Relaxed structures: Fm-3m Cu(100) on Cmc21 Y3GaO6(110)

12 cells of Cu(100) on 2 of Y3GaO6(110), with [010] along [1-10]; the film is strained by +0.8% and −0.9% in the plane and +0.2% along its normal. The learned potential PET-MAD placed the film on the substrate, for up to three pairs of terminations. DFT then relaxed up to 6 Å on each side of the interface, with the rest of the substrate held and the rest of the film rigid, and the same atoms of each slab alone.

The interface (Cu84Ga12O72Y36), relaxed in r2SCAN+rVV10:
204
Lattice="0 7.0733 0 -10.7917 0 0 0 0 46.08" pbc="T T F"
O -9.279 6.769 6.893
O -3.883 6.769 6.893
O -9.419 2.819 7.135
O -4.023 2.819 7.135
Y -8.536 4.748 7.173
Y -3.14 4.748 7.173
Ga -8.586 1.254 7.624
Ga -3.191 1.254 7.624
O -6.8 1.378 7.955
O -1.404 1.378 7.955
O -6.862 4.736 8.438
O -1.466 4.736 8.438
Y -5.616 6.663 8.549
Y -0.22 6.663 8.549
O -9.616 4.93 8.996
O -4.22 4.93 8.996
Y -5.439 3.001 9.082
Y -0.043 3.001 9.082
O -9.523 1.089 9.313
O -4.128 1.089 9.313
O -6.798 6.801 10.446
O -1.402 6.801 10.446
Y -8.102 4.803 10.61
Y -2.706 4.803 10.61
O -6.875 2.923 10.819
O -1.479 2.923 10.819
O -9.578 3.186 11.119
O -4.182 3.186 11.119
Y -8.356 1.34 11.22
Y -2.96 1.34 11.22
O -9.396 6.394 11.835
O -4 6.394 11.835
Ga -5.814 6.576 11.997
Ga -0.419 6.576 11.997
O -6.783 5.096 12.601
O -1.387 5.096 12.601
Y -5.646 3.146 12.724
Y -0.25 3.146 12.724
O -6.591 0.837 13.061
O -1.195 0.837 13.061
O -9.289 1.512 13.599
O -3.893 1.512 13.599
Y -8.344 6.276 13.935
Y -2.948 6.276 13.935
O -9.481 4.327 14.059
O -4.085 4.327 14.059
Ga -8.512 2.847 14.663
Ga -3.117 2.847 14.663
O -6.692 3.04 14.817
O -1.296 3.04 14.817
Y -5.646 1.023 15.387
Y -0.25 1.023 15.387
O -6.874 6.235 15.555
O -1.478 6.235 15.555
O -9.572 6.527 15.788
O -4.176 6.527 15.788
Y -5.396 4.613 16.071
Y 0 4.613 16.071
O -9.481 2.587 16.241
O -4.085 2.587 16.241
O -6.783 1.337 17.315
O -1.387 1.337 17.315
Y -8.094 6.385 17.484
Y -2.698 6.385 17.484
O -6.874 4.471 17.768
O -1.478 4.471 17.768
O -9.572 4.762 18
O -4.176 4.762 18
Y -8.344 2.901 18.169
Y -2.948 2.901 18.169
O -9.39 0.884 18.738
O -3.994 0.884 18.738
Ga -5.814 1.077 18.892
Ga -0.419 1.077 18.892
O -6.783 6.67 19.496
O -1.387 6.67 19.496
Y -5.646 4.721 19.62
Y -0.25 4.721 19.62
O -6.591 2.412 19.956
O -1.195 2.412 19.956
O -9.289 3.087 20.495
O -3.893 3.087 20.495
Y -8.344 0.778 20.831
Y -2.948 0.778 20.831
O -9.481 5.902 20.955
O -4.085 5.902 20.955
Ga -8.512 4.421 21.535
Ga -3.116 4.424 21.539
O -6.697 4.606 21.723
O -1.303 4.609 21.715
Y -5.644 2.593 22.326
Y -0.259 2.595 22.311
O -6.876 0.753 22.443
O -1.492 0.758 22.451
O -9.578 1.017 22.696
O -4.172 1.007 22.714
Y -5.398 6.192 22.948
Y -0.013 6.199 22.932
O -9.49 4.169 23.095
O -4.07 4.181 23.114
O -1.404 2.849 24.268
O -6.789 2.853 24.251
Y -8.133 0.923 24.422
Y -2.75 0.923 24.436
O -6.917 6.077 24.57
O -1.539 6.076 24.574
O -9.577 6.283 24.934
Y -8.309 4.382 24.985
Y -2.925 4.372 25.033
O -4.188 6.276 24.994
O -4.087 2.509 25.55
O -9.413 2.531 25.578
Ga -5.864 2.651 25.915
Ga -0.396 2.675 25.877
Y -5.77 6.27 26.396
Y -0.335 6.275 26.361
O -6.798 1.133 26.461
O -1.216 1.167 26.539
O -6.633 4.195 26.679
O -1.108 4.192 26.696
Cu -7.469 1.019 28.471
Cu -7.526 4.602 28.541
Cu -0.429 1.093 28.595
Cu -9.322 2.788 28.589
Cu -2.293 2.844 28.641
Cu -0.366 4.51 28.629
Cu -5.668 2.851 28.742
Cu -9.332 6.342 28.693
Cu -4.005 1.017 28.778
Cu -3.988 4.659 28.773
Cu -2.248 6.354 28.794
Cu -5.705 6.36 29.065
Cu -9.353 1.069 30.338
Cu -7.58 2.804 30.365
Cu -0.357 2.8 30.392
Cu -9.347 4.551 30.355
Cu -7.611 6.363 30.446
Cu -0.357 6.358 30.373
Cu -5.801 1.136 30.513
Cu -2.139 1.092 30.456
Cu -3.94 2.832 30.469
Cu -5.802 4.524 30.541
Cu -2.126 4.557 30.468
Cu -3.904 6.364 30.583
Cu -7.599 1.059 32.231
Cu -0.335 1.052 32.218
Cu -9.361 2.815 32.218
Cu -7.605 4.579 32.228
Cu -0.328 4.584 32.209
Cu -9.375 6.36 32.204
Cu -5.78 6.367 32.236
Cu -2.117 6.361 32.249
Cu -3.953 1.071 32.262
Cu -5.778 2.819 32.283
Cu -2.136 2.82 32.255
Cu -3.948 4.577 32.26
Cu -9.356 1.053 34.023
Cu -5.759 1.053 34.023
Cu -2.162 1.053 34.023
Cu -7.557 2.821 34.023
Cu -3.96 2.821 34.023
Cu -0.363 2.821 34.023
Cu -9.356 4.59 34.023
Cu -5.759 4.59 34.023
Cu -2.162 4.59 34.023
Cu -7.557 6.358 34.023
Cu -3.96 6.358 34.023
Cu -0.363 6.358 34.023
Cu -7.557 1.054 35.779
Cu -3.96 1.054 35.779
Cu -0.363 1.054 35.779
Cu -9.356 2.822 35.779
Cu -5.759 2.822 35.779
Cu -2.162 2.822 35.779
Cu -7.557 4.591 35.779
Cu -3.96 4.591 35.779
Cu -0.363 4.591 35.779
Cu -9.356 6.359 35.779
Cu -5.759 6.359 35.779
Cu -2.162 6.359 35.779
Cu -9.359 1.053 37.559
Cu -5.761 1.053 37.559
Cu -2.164 1.053 37.559
Cu -7.56 2.821 37.559
Cu -3.963 2.821 37.559
Cu -0.366 2.821 37.559
Cu -9.359 4.589 37.559
Cu -5.761 4.589 37.559
Cu -2.164 4.589 37.559
Cu -7.56 6.358 37.559
Cu -3.963 6.358 37.559
Cu -0.366 6.358 37.559
Cu -7.56 1.052 39.279
Cu -3.963 1.052 39.279
Cu -0.366 1.052 39.279
Cu -9.359 2.82 39.279
Cu -5.762 2.82 39.279
Cu -2.164 2.82 39.279
Cu -7.56 4.589 39.279
Cu -3.963 4.589 39.279
Cu -0.366 4.589 39.279
Cu -9.359 6.357 39.279
Cu -5.762 6.357 39.279
Cu -2.164 6.357 39.279

The strained slab of Fm-3m Cu(100) alone (Cu84), relaxed in r2SCAN+rVV10:
84
Lattice="0 7.0733 0 -10.7917 0 0 0 0 24" pbc="T T F"
Cu -7.562 1.058 6.703
Cu -3.965 1.058 6.703
Cu -0.368 1.059 6.703
Cu -9.36 2.827 6.703
Cu -5.763 2.827 6.703
Cu -2.167 2.827 6.703
Cu -7.562 4.595 6.702
Cu -3.965 4.596 6.703
Cu -0.368 4.595 6.703
Cu -9.361 6.364 6.703
Cu -5.763 6.363 6.702
Cu -2.166 6.363 6.703
Cu -9.36 1.059 8.431
Cu -5.763 1.058 8.432
Cu -2.166 1.059 8.432
Cu -7.562 2.827 8.432
Cu -3.965 2.827 8.432
Cu -0.367 2.827 8.432
Cu -9.36 4.595 8.431
Cu -5.763 4.595 8.432
Cu -2.166 4.595 8.432
Cu -7.562 6.364 8.432
Cu -3.965 6.364 8.432
Cu -0.367 6.364 8.431
Cu -7.561 1.059 10.221
Cu -3.964 1.059 10.221
Cu -0.367 1.059 10.221
Cu -9.36 2.827 10.221
Cu -5.763 2.827 10.221
Cu -2.165 2.827 10.221
Cu -7.561 4.595 10.221
Cu -3.964 4.595 10.221
Cu -0.367 4.595 10.221
Cu -9.36 6.364 10.221
Cu -5.763 6.364 10.221
Cu -2.165 6.364 10.221
Cu -9.359 1.058 12.001
Cu -5.762 1.058 12.001
Cu -2.165 1.058 12.001
Cu -7.561 2.827 12.001
Cu -3.963 2.827 12.001
Cu -0.366 2.827 12.001
Cu -9.359 4.595 12.001
Cu -5.762 4.595 12.001
Cu -2.165 4.595 12.001
Cu -7.561 6.363 12.001
Cu -3.963 6.363 12.001
Cu -0.366 6.363 12.001
Cu -7.561 1.059 13.757
Cu -3.963 1.059 13.757
Cu -0.366 1.059 13.757
Cu -9.359 2.828 13.757
Cu -5.762 2.828 13.757
Cu -2.165 2.828 13.757
Cu -7.561 4.596 13.757
Cu -3.963 4.596 13.757
Cu -0.366 4.596 13.757
Cu -9.359 6.364 13.757
Cu -5.762 6.364 13.757
Cu -2.165 6.364 13.757
Cu -9.362 1.058 15.537
Cu -5.765 1.058 15.537
Cu -2.168 1.058 15.537
Cu -7.563 2.826 15.537
Cu -3.966 2.826 15.537
Cu -0.369 2.826 15.537
Cu -9.362 4.595 15.537
Cu -5.765 4.595 15.537
Cu -2.168 4.595 15.537
Cu -7.563 6.363 15.537
Cu -3.966 6.363 15.537
Cu -0.369 6.363 15.537
Cu -7.564 1.057 17.257
Cu -3.966 1.057 17.257
Cu -0.369 1.057 17.257
Cu -9.362 2.826 17.257
Cu -5.765 2.826 17.257
Cu -2.168 2.826 17.257
Cu -7.564 4.594 17.257
Cu -3.966 4.594 17.257
Cu -0.369 4.594 17.257
Cu -9.362 6.362 17.257
Cu -5.765 6.362 17.257
Cu -2.168 6.362 17.257
